Relaxed surfaces of ZrTi3O8 (I-42d)

Miller indices refer to the conventional cell with roughly a = 5.4 Å, c = 19.6 Å. A slab's termination, or an adsorbate's site, needn't be the most stable one. Unless it was free, the lattice is the bulk crystal's, which may come from another functional.

A (110) slab (48 O, 18 Ti and 6 Zr atoms), relaxed in r2SCAN+rVV10:
72
Lattice="7.6547 0 0 -3.8273 9.8542 0 0 0 24.7806" pbc="T T F"
O 0.074 4.53 7.23
O 3.749 4.53 7.293
O 0.043 0.76 7.502
O 5.725 2.861 7.528
O 3.774 0.635 7.644
O 1.921 2.891 7.613
Zr -1.918 5 7.623
O 1.911 6.797 7.574
O -1.912 6.989 7.647
Ti 1.909 4.958 7.695
Ti 3.807 2.438 7.838
Ti 0.019 2.496 7.813
Ti 1.903 7.363 9.322
O 1.851 9.351 9.33
Zr -0.004 0.02 9.395
Ti -1.882 7.395 9.403
Ti 0.006 9.848 9.382
O 1.859 5.268 9.471
O 3.811 7.747 9.463
O 0.014 7.805 9.472
O -1.849 9.369 9.496
O -0.024 2.201 9.592
O 3.846 2.181 9.577
O -1.849 5.274 9.552
O 3.907 0.499 11.312
O 3.897 4.415 11.429
O -1.918 6.886 11.374
O 1.914 6.983 11.382
O -0.071 0.466 11.453
O 1.906 2.771 11.527
O 5.745 2.841 11.532
Zr 1.91 4.874 11.508
Ti 5.742 4.878 11.48
Ti -0.019 2.415 11.612
Ti 3.867 2.437 11.573
O -0.072 4.413 11.572
Ti -1.933 7.342 13.169
Ti 1.953 7.365 13.208
O 3.832 7.768 13.249
O -1.986 9.34 13.208
O -1.984 5.393 13.328
O -0.007 7.698 13.253
Zr -0.003 9.801 13.272
Ti 3.828 9.805 13.301
O -0.004 1.959 13.407
O 3.828 2.056 13.398
O 1.983 9.342 13.352
O 1.993 5.426 13.468
O 0.064 0.347 15.228
O -1.937 7.128 15.189
O 1.933 7.108 15.204
O 3.772 0.341 15.31
O 5.724 2.82 15.318
O 1.928 2.877 15.309
O 0.065 4.442 15.285
Ti 0.032 2.468 15.378
Zr -1.918 4.947 15.386
Ti 1.92 4.921 15.399
Ti 3.816 2.436 15.459
O 3.765 4.424 15.451
Ti 1.893 7.365 16.943
Ti -1.895 7.423 16.967
Ti 3.823 0.031 17.086
O 0.002 2.062 17.133
O 1.86 5.562 17.137
Zr -0.004 0.073 17.158
O 3.825 1.87 17.207
O 0.007 7.818 17.167
O -1.87 5.687 17.279
O 3.811 7.788 17.253
O 1.835 9.457 17.487
O -1.84 9.457 17.551

A (112) slab (48 O, 18 Ti and 6 Zr atoms), relaxed in r2SCAN+rVV10 with the first 24 atoms held:
72
Lattice="7.6547 0 0 0 10.5714 0 0 0 24.5745" pbc="T T F"
O 1.808 5.071 11.068
O 3.933 10.357 11.068
O 5.847 5.021 11.196
O 7.549 10.307 11.196
Ti 3.855 1.614 11.822
Ti 1.886 6.899 11.822
Ti 7.627 1.594 11.873
Ti 5.768 6.879 11.873
O 1.914 1.925 11.973
O 5.741 1.99 11.998
O 3.827 7.211 11.973
O 0 7.276 11.998
O 3.896 3.485 12.465
O 1.845 8.771 12.465
O 7.586 3.408 12.662
Zr 1.914 3.9 12.74
Ti 5.741 3.9 12.74
O 5.81 8.694 12.662
Ti 0 9.186 12.74
Zr 3.827 9.186 12.74
O 0 0.524 13.482
O 3.827 0.589 13.507
O 5.741 5.81 13.482
O 1.914 5.875 13.507
O 0.063 1.372 7.537
O 5.678 6.658 7.537
O 3.764 1.226 7.611
O 1.977 6.511 7.611
O 1.926 3.43 8.236
O 5.722 3.368 8.229
O 0.019 8.654 8.229
O 3.815 8.716 8.236
Ti 0.027 2.92 8.399
Ti 3.803 2.856 8.399
Ti 1.938 8.141 8.399
Ti 5.714 8.206 8.399
O 0.063 4.899 8.897
O 5.678 10.184 8.897
Ti 3.821 0.021 9.041
O 3.757 4.833 9.05
Ti 1.92 5.307 9.041
O 1.985 10.118 9.05
Zr 0.011 0.033 9.069
Zr 5.73 5.319 9.069
O 3.816 1.975 9.939
O 1.925 7.261 9.939
O 0.006 2.032 9.974
O 5.735 7.317 9.974
O 5.629 3.639 14.641
O 0.112 8.925 14.641
O 2.043 3.586 14.746
O 3.698 8.871 14.746
Ti 0.049 0.265 15.497
O 1.936 0.65 15.542
Ti 5.692 5.55 15.497
O 3.805 5.935 15.542
Ti 3.806 0.207 15.555
O 5.713 0.623 15.563
Ti 1.935 5.493 15.555
O 0.028 5.909 15.563
Ti 1.937 2.649 16.265
Zr 5.722 2.643 16.295
Zr 0.019 7.928 16.295
Ti 3.804 7.935 16.265
O 0.073 2.097 16.376
O 5.668 7.382 16.376
O 3.753 2.015 16.537
O 1.988 7.3 16.537
O 1.903 4.295 17.03
O 5.739 4.502 16.996
O 3.838 9.581 17.03
O 0.002 9.788 16.996

A (102) slab (80 O, 30 Ti and 10 Zr atoms), relaxed in r2SCAN+rVV10:
120
Lattice="5.4127 0 0 0 22.4858 0 0 0 26.6089" pbc="T T F"
O 4.121 1.492 7.617
O 4.207 6.934 7.637
O 5.136 15.148 7.568
O 5.258 20.836 7.596
O 0.03 4.147 7.738
O 5.299 9.682 7.655
O 4.161 12.405 7.704
O 4.032 18.196 7.68
Zr 5.241 0.08 8.549
Ti 5.181 5.7 8.628
Ti 5.241 11.211 8.62
Ti 4.22 13.965 8.643
Zr 5.26 16.859 8.555
Ti 4.339 2.928 8.679
Ti 4.275 8.449 8.655
Ti 4.263 19.693 8.661
O 3.901 4.801 9.501
O 3.95 21.625 9.621
O 0.109 2.025 9.659
O 5.399 7.612 9.707
O 4.183 10.307 9.734
O 1.448 11.251 9.716
O 0.068 18.838 9.661
O 2.647 8.232 9.85
O 5.349 13.203 9.769
O 2.603 13.967 9.763
O 4.137 15.917 9.794
O 1.521 16.773 9.819
O 2.713 19.522 9.905
O 2.765 2.545 9.978
O 1.223 5.542 9.96
O 1.371 22.328 9.954
Ti 1.484 12.905 10.843
Zr 2.587 10.06 10.944
Ti 2.673 15.699 10.927
Ti 1.509 18.448 10.905
Ti 1.481 1.522 10.99
Zr 2.578 4.389 10.988
Ti 1.428 7.212 10.961
Ti 2.654 21.265 10.954
O 1.37 14.608 11.805
O 1.182 8.948 11.892
O 2.735 11.925 11.889
O 2.707 17.414 11.908
O 1.436 20.151 11.887
O 2.659 0.491 11.982
O 1.31 3.21 12.011
O 2.719 6.265 11.959
O 5.39 1.214 12.303
O 4.119 4.115 12.335
O 0.03 6.854 12.344
O 0.053 12.4 12.318
O 0.026 18.017 12.282
O 4.053 21.008 12.269
O 3.932 15.355 12.386
O 3.96 9.692 12.466
Ti 4.173 0.187 13.301
Ti 5.319 2.986 13.304
Ti 4.216 5.826 13.304
Ti 5.319 8.667 13.304
Ti 4.173 11.466 13.307
Zr 5.394 14.271 13.293
Ti 4.148 17.069 13.304
Zr 5.394 19.868 13.316
O 3.96 1.961 14.142
O 3.932 18.784 14.223
O 0.03 4.799 14.265
O 4.119 7.537 14.274
O 5.39 10.439 14.306
O 4.053 13.131 14.34
O 0.026 16.121 14.327
O 0.053 21.739 14.291
O 1.31 8.443 14.598
O 2.659 11.162 14.627
O 1.182 2.704 14.717
O 2.719 5.388 14.65
O 1.436 13.988 14.721
O 2.707 16.725 14.701
O 2.735 22.214 14.72
O 1.37 19.53 14.804
Ti 1.428 4.441 15.648
Zr 2.578 7.263 15.621
Ti 1.481 10.131 15.619
Zr 2.587 1.593 15.665
Ti 2.654 12.873 15.655
Ti 1.509 15.69 15.704
Ti 2.673 18.44 15.682
Ti 1.484 21.234 15.766
O 1.223 6.111 16.649
O 2.765 9.108 16.631
O 1.371 11.81 16.654
O 2.713 14.617 16.704
O 2.647 3.421 16.759
O 1.521 17.365 16.79
O 4.137 18.222 16.815
O 2.603 20.171 16.846
O 5.349 20.936 16.84
O 1.448 0.402 16.893
O 4.183 1.346 16.875
O 5.399 4.041 16.901
O 0.109 9.628 16.95
O 0.068 15.3 16.947
O 3.95 12.513 16.988
O 3.901 6.852 17.108
Ti 4.339 8.725 17.93
Ti 4.263 14.445 17.947
Ti 5.241 0.442 17.989
Ti 4.275 3.203 17.954
Ti 5.181 5.953 17.981
Ti 4.22 20.173 17.965
Zr 5.241 11.572 18.06
Zr 5.26 17.279 18.054
O 0.03 7.506 18.871
O 4.032 15.942 18.929
O 4.161 21.734 18.905
O 5.299 1.97 18.953
O 4.207 4.719 18.972
O 4.121 10.16 18.992
O 5.258 13.302 19.013
O 5.136 18.991 19.041
